Relaxed structures from a DFT study of IrO(Me-amd) adsorbed on Ir(111)

They can include metastable forms and reference structures, such as a clean host or a free molecule. Learned potentials proposed many of the starting structures, and made any amorphous part.

A slab (C4H9Ir97N2O), relaxed in rev-vdW-DF2 with the first 64 atoms held:
113
Lattice="10.9144 0 0 -5.4572 9.4522 0 0 0 30" pbc="T T F"
Ir 1.364 0.788 6
Ir 4.093 0.788 6
Ir 6.822 0.788 6
Ir 9.55 0.788 6
Ir 0 3.151 6
Ir 2.729 3.151 6
Ir 5.457 3.151 6
Ir 8.186 3.151 6
Ir -1.364 5.514 6
Ir 1.364 5.514 6
Ir 4.093 5.514 6
Ir 6.822 5.514 6
Ir -2.729 7.877 6
Ir 0 7.877 6
Ir 2.729 7.877 6
Ir 5.457 7.877 6
Ir 0 0 8.228
Ir 2.729 0 8.228
Ir 5.457 0 8.228
Ir 8.186 0 8.228
Ir -1.364 2.363 8.228
Ir 1.364 2.363 8.228
Ir 4.093 2.363 8.228
Ir 6.822 2.363 8.228
Ir -2.729 4.726 8.228
Ir 0 4.726 8.228
Ir 2.729 4.726 8.228
Ir 5.457 4.726 8.228
Ir -4.093 7.089 8.228
Ir -1.364 7.089 8.228
Ir 1.364 7.089 8.228
Ir 4.093 7.089 8.228
Ir 0 1.575 10.456
Ir 2.729 1.575 10.456
Ir 5.457 1.575 10.456
Ir 8.186 1.575 10.456
Ir -1.364 3.938 10.456
Ir 1.364 3.938 10.456
Ir 4.093 3.938 10.456
Ir 6.822 3.938 10.456
Ir -2.729 6.301 10.456
Ir 0 6.301 10.456
Ir 2.729 6.301 10.456
Ir 5.457 6.301 10.456
Ir -4.093 8.665 10.456
Ir -1.364 8.665 10.456
Ir 1.364 8.665 10.456
Ir 4.093 8.665 10.456
Ir 1.364 0.788 12.684
Ir 4.093 0.788 12.684
Ir 6.822 0.788 12.684
Ir 9.55 0.788 12.684
Ir 0 3.151 12.684
Ir 2.729 3.151 12.684
Ir 5.457 3.151 12.684
Ir 8.186 3.151 12.684
Ir -1.364 5.514 12.684
Ir 1.364 5.514 12.684
Ir 4.093 5.514 12.684
Ir 6.822 5.514 12.684
Ir -2.729 7.877 12.684
Ir 0 7.877 12.684
Ir 2.729 7.877 12.684
Ir 5.457 7.877 12.684
Ir -1.356 2.371 14.895
Ir 1.364 2.389 14.939
Ir 4.087 2.358 14.894
Ir 6.815 2.356 14.879
Ir -2.721 4.73 14.912
Ir 0 4.723 14.914
Ir 2.708 4.707 14.935
Ir 5.457 4.729 14.894
Ir -4.048 7.07 14.935
Ir -1.349 7.09 14.917
Ir 1.37 7.08 14.882
Ir 4.1 7.084 14.882
Ir -2.718 9.443 14.919
Ir -0.02 9.444 14.922
Ir -5.443 9.45 14.889
Ir 2.729 9.451 14.882
Ir -0.013 1.538 17.068
Ir 2.736 1.571 17.079
Ir 5.464 1.582 17.069
Ir 8.178 1.551 17.064
Ir -1.475 3.834 17.105
Ir 4.115 3.932 17.084
Ir 6.787 3.912 17.068
Ir 2.77 6.325 17.064
Ir 5.447 6.3 17.078
Ir 0.073 6.41 17.056
Ir -4.125 8.675 17.079
Ir 1.402 8.669 17.062
Ir 4.097 8.661 17.076
Ir -2.728 6.305 17.197
Ir -1.374 8.668 17.217
Ir 1.41 3.908 17.305
Ir -0.442 5.029 19.011
O 1.133 4.071 19.309
N -2.216 6.194 19.314
N -1.424 8.452 19.288
H 4.36 1.06 19.476
H 7.336 4.612 19.57
C -1.699 7.356 19.948
C 4.536 0.147 20.06
C 7.623 5.529 20.101
H 5.623 0.05 20.22
H 6.745 6.191 20.16
H 4.017 0.247 21.023
H -2.958 5.257 21.112
C -1.459 7.275 21.437
H -0.523 7.781 21.703
H -1.38 6.232 21.762
H -2.276 7.751 22.005

A slab (C4H9Ir97N2O), relaxed in rev-vdW-DF2 with the first 64 atoms held:
113
Lattice="10.9144 0 0 -5.4572 9.4522 0 0 0 30" pbc="T T F"
Ir 1.364 0.788 6
Ir 4.093 0.788 6
Ir 6.822 0.788 6
Ir 9.55 0.788 6
Ir 0 3.151 6
Ir 2.729 3.151 6
Ir 5.457 3.151 6
Ir 8.186 3.151 6
Ir -1.364 5.514 6
Ir 1.364 5.514 6
Ir 4.093 5.514 6
Ir 6.822 5.514 6
Ir -2.729 7.877 6
Ir 0 7.877 6
Ir 2.729 7.877 6
Ir 5.457 7.877 6
Ir 0 0 8.228
Ir 2.729 0 8.228
Ir 5.457 0 8.228
Ir 8.186 0 8.228
Ir -1.364 2.363 8.228
Ir 1.364 2.363 8.228
Ir 4.093 2.363 8.228
Ir 6.822 2.363 8.228
Ir -2.729 4.726 8.228
Ir 0 4.726 8.228
Ir 2.729 4.726 8.228
Ir 5.457 4.726 8.228
Ir -4.093 7.089 8.228
Ir -1.364 7.089 8.228
Ir 1.364 7.089 8.228
Ir 4.093 7.089 8.228
Ir 0 1.575 10.456
Ir 2.729 1.575 10.456
Ir 5.457 1.575 10.456
Ir 8.186 1.575 10.456
Ir -1.364 3.938 10.456
Ir 1.364 3.938 10.456
Ir 4.093 3.938 10.456
Ir 6.822 3.938 10.456
Ir -2.729 6.301 10.456
Ir 0 6.301 10.456
Ir 2.729 6.301 10.456
Ir 5.457 6.301 10.456
Ir -4.093 8.665 10.456
Ir -1.364 8.665 10.456
Ir 1.364 8.665 10.456
Ir 4.093 8.665 10.456
Ir 1.364 0.788 12.684
Ir 4.093 0.788 12.684
Ir 6.822 0.788 12.684
Ir 9.55 0.788 12.684
Ir 0 3.151 12.684
Ir 2.729 3.151 12.684
Ir 5.457 3.151 12.684
Ir 8.186 3.151 12.684
Ir -1.364 5.514 12.684
Ir 1.364 5.514 12.684
Ir 4.093 5.514 12.684
Ir 6.822 5.514 12.684
Ir -2.729 7.877 12.684
Ir 0 7.877 12.684
Ir 2.729 7.877 12.684
Ir 5.457 7.877 12.684
Ir -1.361 2.385 14.919
Ir 1.362 2.367 14.891
Ir 4.098 2.36 14.89
Ir 6.828 2.362 14.893
Ir -2.72 4.732 14.928
Ir -0.017 4.726 14.932
Ir 2.734 4.722 14.888
Ir 5.468 4.726 14.891
Ir -4.063 7.073 14.931
Ir -1.362 7.08 14.908
Ir 1.358 7.077 14.908
Ir 4.1 7.088 14.895
Ir -2.722 9.441 14.899
Ir -0.007 9.437 14.916
Ir 2.721 9.446 14.902
Ir -5.453 9.451 14.888
Ir 0.018 1.554 17.064
Ir 2.731 1.584 17.074
Ir 5.476 1.593 17.079
Ir 8.181 1.555 17.068
Ir 1.402 3.916 17.073
Ir 4.107 3.928 17.078
Ir 6.801 3.922 17.073
Ir 0.129 6.239 17.109
Ir 2.784 6.287 17.08
Ir 5.462 6.291 17.076
Ir -4.108 8.679 17.069
Ir 1.386 8.658 17.109
Ir 4.108 8.658 17.078
Ir -1.38 8.767 17.118
Ir -1.361 3.917 17.211
Ir -2.721 6.289 17.199
Ir -0.736 7.448 19.119
N -1.473 4.044 19.274
N -2.395 6.247 19.322
H -0.985 2.008 19.402
H -3.8 7.797 19.566
C -0.934 2.904 20.035
C -1.855 5.086 19.961
H 6.535 6.182 20.067
C -3.518 6.87 20.081
H 0.124 3.086 20.288
O 0.182 8.05 20.457
H -1.518 2.716 20.947
H -3.234 7.105 21.115
C -1.712 5.141 21.46
H -0.798 4.629 21.778
H -1.643 6.177 21.808
H -2.568 4.661 21.963

A slab (C4H9Ir97N2O), relaxed in rev-vdW-DF2 with the first 64 atoms held:
113
Lattice="10.9144 0 0 -5.4572 9.4522 0 0 0 30" pbc="T T F"
Ir 1.364 0.788 6
Ir 4.093 0.788 6
Ir 6.822 0.788 6
Ir 9.55 0.788 6
Ir 0 3.151 6
Ir 2.729 3.151 6
Ir 5.457 3.151 6
Ir 8.186 3.151 6
Ir -1.364 5.514 6
Ir 1.364 5.514 6
Ir 4.093 5.514 6
Ir 6.822 5.514 6
Ir -2.729 7.877 6
Ir 0 7.877 6
Ir 2.729 7.877 6
Ir 5.457 7.877 6
Ir 0 0 8.228
Ir 2.729 0 8.228
Ir 5.457 0 8.228
Ir 8.186 0 8.228
Ir -1.364 2.363 8.228
Ir 1.364 2.363 8.228
Ir 4.093 2.363 8.228
Ir 6.822 2.363 8.228
Ir -2.729 4.726 8.228
Ir 0 4.726 8.228
Ir 2.729 4.726 8.228
Ir 5.457 4.726 8.228
Ir -4.093 7.089 8.228
Ir -1.364 7.089 8.228
Ir 1.364 7.089 8.228
Ir 4.093 7.089 8.228
Ir 0 1.575 10.456
Ir 2.729 1.575 10.456
Ir 5.457 1.575 10.456
Ir 8.186 1.575 10.456
Ir -1.364 3.938 10.456
Ir 1.364 3.938 10.456
Ir 4.093 3.938 10.456
Ir 6.822 3.938 10.456
Ir -2.729 6.301 10.456
Ir 0 6.301 10.456
Ir 2.729 6.301 10.456
Ir 5.457 6.301 10.456
Ir -4.093 8.665 10.456
Ir -1.364 8.665 10.456
Ir 1.364 8.665 10.456
Ir 4.093 8.665 10.456
Ir 1.364 0.788 12.684
Ir 4.093 0.788 12.684
Ir 6.822 0.788 12.684
Ir 9.55 0.788 12.684
Ir 0 3.151 12.684
Ir 2.729 3.151 12.684
Ir 5.457 3.151 12.684
Ir 8.186 3.151 12.684
Ir -1.364 5.514 12.684
Ir 1.364 5.514 12.684
Ir 4.093 5.514 12.684
Ir 6.822 5.514 12.684
Ir -2.729 7.877 12.684
Ir 0 7.877 12.684
Ir 2.729 7.877 12.684
Ir 5.457 7.877 12.684
Ir 0.004 0.013 14.915
Ir 8.196 0.017 14.913
Ir -1.36 2.368 14.913
Ir 1.352 2.354 14.907
Ir 4.092 2.358 14.896
Ir 6.838 2.36 14.901
Ir -2.717 4.718 14.924
Ir -0.011 4.717 14.911
Ir 2.732 4.724 14.88
Ir 5.466 4.724 14.88
Ir -4.072 7.077 14.934
Ir -1.379 7.07 14.926
Ir 1.365 7.089 14.894
Ir 4.103 7.107 14.894
Ir -2.722 9.44 14.894
Ir 0 9.442 14.893
Ir 8.102 1.549 17.126
Ir 2.747 1.568 17.08
Ir 5.447 1.56 17.076
Ir 1.423 3.945 17.057
Ir 4.098 3.936 17.074
Ir 6.768 3.925 17.055
Ir 0.048 6.32 17.066
Ir 2.744 6.296 17.074
Ir 5.441 6.285 17.07
Ir 1.369 8.649 17.08
Ir 4.108 8.637 17.09
Ir -4.069 8.661 17.082
Ir -1.351 8.664 17.083
Ir 0.084 1.546 17.153
Ir -1.324 3.961 17.162
Ir -2.712 6.275 17.237
Ir 9.484 1.981 19.157
N -1.3 4.02 19.268
N -2.844 5.83 19.282
H 0.807 3.905 19.544
H -3.719 7.696 19.655
H 0.102 5.53 19.831
C -2.374 4.773 19.878
H 6.105 6.314 19.902
C -0.048 4.446 19.976
C -3.777 6.675 20.05
O 9.457 0.956 20.553
H -0.13 4.21 21.05
H -3.531 6.681 21.12
C 8.1 4.326 21.242
H 7.003 4.237 21.27
H 8.531 3.347 21.481
H -2.52 5.043 22.025

A slab (C4H9Ir97N2O), relaxed in rev-vdW-DF2 with the first 64 atoms held:
113
Lattice="10.9144 0 0 -5.4572 9.4522 0 0 0 30" pbc="T T F"
Ir 1.364 0.788 6
Ir 4.093 0.788 6
Ir 6.822 0.788 6
Ir 9.55 0.788 6
Ir 0 3.151 6
Ir 2.729 3.151 6
Ir 5.457 3.151 6
Ir 8.186 3.151 6
Ir -1.364 5.514 6
Ir 1.364 5.514 6
Ir 4.093 5.514 6
Ir 6.822 5.514 6
Ir -2.729 7.877 6
Ir 0 7.877 6
Ir 2.729 7.877 6
Ir 5.457 7.877 6
Ir 0 0 8.228
Ir 2.729 0 8.228
Ir 5.457 0 8.228
Ir 8.186 0 8.228
Ir -1.364 2.363 8.228
Ir 1.364 2.363 8.228
Ir 4.093 2.363 8.228
Ir 6.822 2.363 8.228
Ir -2.729 4.726 8.228
Ir 0 4.726 8.228
Ir 2.729 4.726 8.228
Ir 5.457 4.726 8.228
Ir -4.093 7.089 8.228
Ir -1.364 7.089 8.228
Ir 1.364 7.089 8.228
Ir 4.093 7.089 8.228
Ir 0 1.575 10.456
Ir 2.729 1.575 10.456
Ir 5.457 1.575 10.456
Ir 8.186 1.575 10.456
Ir -1.364 3.938 10.456
Ir 1.364 3.938 10.456
Ir 4.093 3.938 10.456
Ir 6.822 3.938 10.456
Ir -2.729 6.301 10.456
Ir 0 6.301 10.456
Ir 2.729 6.301 10.456
Ir 5.457 6.301 10.456
Ir -4.093 8.665 10.456
Ir -1.364 8.665 10.456
Ir 1.364 8.665 10.456
Ir 4.093 8.665 10.456
Ir 1.364 0.788 12.684
Ir 4.093 0.788 12.684
Ir 6.822 0.788 12.684
Ir 9.55 0.788 12.684
Ir 0 3.151 12.684
Ir 2.729 3.151 12.684
Ir 5.457 3.151 12.684
Ir 8.186 3.151 12.684
Ir -1.364 5.514 12.684
Ir 1.364 5.514 12.684
Ir 4.093 5.514 12.684
Ir 6.822 5.514 12.684
Ir -2.729 7.877 12.684
Ir 0 7.877 12.684
Ir 2.729 7.877 12.684
Ir 5.457 7.877 12.684
Ir 8.192 0.002 14.89
Ir -1.364 2.384 14.937
Ir 1.371 2.355 14.887
Ir 4.099 2.365 14.905
Ir 6.829 2.389 14.926
Ir -0.012 4.705 14.933
Ir 2.747 4.718 14.908
Ir 5.467 4.726 14.904
Ir -1.368 7.062 14.891
Ir 1.369 7.075 14.881
Ir 4.113 7.074 14.896
Ir 6.822 7.061 14.906
Ir -2.728 9.443 14.888
Ir 5.46 9.44 14.889
Ir 0 9.451 14.883
Ir 8.171 4.707 14.955
Ir 0.043 1.518 17.074
Ir 2.734 1.541 17.081
Ir 5.474 1.505 17.052
Ir 8.193 1.52 17.076
Ir 1.416 3.912 17.07
Ir 4.076 3.926 17.14
Ir 0.036 6.316 17.066
Ir 2.706 6.311 17.057
Ir -2.706 6.391 17.097
Ir -4.079 8.663 17.076
Ir -1.353 8.654 17.066
Ir 1.374 8.651 17.074
Ir 4.088 8.672 17.076
Ir -1.241 3.861 17.219
Ir 5.413 6.351 17.186
Ir 6.738 3.89 17.282
N 5.271 4.128 18.816
Ir -2.73 4.952 19.104
O -1.333 3.685 19.213
C 5.35 5.55 19.217
H 5.311 2.143 19.542
H 3.228 5.614 19.618
N 6.628 5.838 19.808
C 5.197 3.165 19.933
H -4.507 7.942 19.908
C 4.162 5.991 20.063
H 4.093 7.085 20.105
H 4.214 3.247 20.423
C 6.737 7.096 20.544
H 6.002 3.372 20.656
H -3.127 7.259 20.814
H 4.247 5.601 21.094
H 6.13 7.08 21.463

A slab (C4H9Ir97N2O), relaxed in rev-vdW-DF2 with the first 64 atoms held:
113
Lattice="10.9144 0 0 -5.4572 9.4522 0 0 0 30" pbc="T T F"
Ir 1.364 0.788 6
Ir 4.093 0.788 6
Ir 6.822 0.788 6
Ir 9.55 0.788 6
Ir 0 3.151 6
Ir 2.729 3.151 6
Ir 5.457 3.151 6
Ir 8.186 3.151 6
Ir -1.364 5.514 6
Ir 1.364 5.514 6
Ir 4.093 5.514 6
Ir 6.822 5.514 6
Ir -2.729 7.877 6
Ir 0 7.877 6
Ir 2.729 7.877 6
Ir 5.457 7.877 6
Ir 0 0 8.228
Ir 2.729 0 8.228
Ir 5.457 0 8.228
Ir 8.186 0 8.228
Ir -1.364 2.363 8.228
Ir 1.364 2.363 8.228
Ir 4.093 2.363 8.228
Ir 6.822 2.363 8.228
Ir -2.729 4.726 8.228
Ir 0 4.726 8.228
Ir 2.729 4.726 8.228
Ir 5.457 4.726 8.228
Ir -4.093 7.089 8.228
Ir -1.364 7.089 8.228
Ir 1.364 7.089 8.228
Ir 4.093 7.089 8.228
Ir 0 1.575 10.456
Ir 2.729 1.575 10.456
Ir 5.457 1.575 10.456
Ir 8.186 1.575 10.456
Ir -1.364 3.938 10.456
Ir 1.364 3.938 10.456
Ir 4.093 3.938 10.456
Ir 6.822 3.938 10.456
Ir -2.729 6.301 10.456
Ir 0 6.301 10.456
Ir 2.729 6.301 10.456
Ir 5.457 6.301 10.456
Ir -4.093 8.665 10.456
Ir -1.364 8.665 10.456
Ir 1.364 8.665 10.456
Ir 4.093 8.665 10.456
Ir 1.364 0.788 12.684
Ir 4.093 0.788 12.684
Ir 6.822 0.788 12.684
Ir 9.55 0.788 12.684
Ir 0 3.151 12.684
Ir 2.729 3.151 12.684
Ir 5.457 3.151 12.684
Ir 8.186 3.151 12.684
Ir -1.364 5.514 12.684
Ir 1.364 5.514 12.684
Ir 4.093 5.514 12.684
Ir 6.822 5.514 12.684
Ir -2.729 7.877 12.684
Ir 0 7.877 12.684
Ir 2.729 7.877 12.684
Ir 5.457 7.877 12.684
Ir 6.841 2.347 14.929
Ir 9.529 2.342 14.936
Ir 1.362 2.359 14.882
Ir 4.099 2.36 14.888
Ir 0.006 4.725 14.889
Ir 2.733 4.749 14.907
Ir 5.453 4.726 14.89
Ir 8.187 4.719 14.887
Ir -4.089 7.081 14.889
Ir -1.359 7.085 14.886
Ir 1.387 7.088 14.935
Ir 4.076 7.078 14.937
Ir -2.725 9.447 14.883
Ir 0.017 9.442 14.907
Ir 2.729 9.443 14.921
Ir 5.452 9.442 14.887
Ir 1.354 3.924 17.047
Ir 0.045 1.569 17.069
Ir 2.733 1.571 17.067
Ir 5.415 1.578 17.07
Ir 4.117 3.924 17.063
Ir -1.353 3.95 17.073
Ir 6.823 3.954 17.08
Ir -2.716 6.287 17.079
Ir -0.022 6.28 17.079
Ir 5.5 6.264 17.085
Ir 1.241 8.623 17.134
Ir 4.256 8.601 17.089
Ir -4.053 8.662 17.071
Ir -1.383 8.66 17.073
Ir 8.182 1.641 17.215
Ir 2.722 6.293 17.429
Ir 2.843 9.051 19.014
O 8.07 1.423 19.235
H 1.239 4.335 19.266
N 2.709 5.83 19.457
H 2.844 3.703 19.739
C 2.143 4.544 19.877
C 3.401 6.471 20.406
N 3.566 7.8 20.364
H 1.8 4.584 20.924
H 5.599 8.102 20.93
H 9.996 0.073 21.055
C 4.586 8.439 21.207
H 4.06 4.635 21.342
C 4.037 5.709 21.543
H 5.076 6.041 21.671
H 4.403 8.239 22.274
H 3.513 5.881 22.497
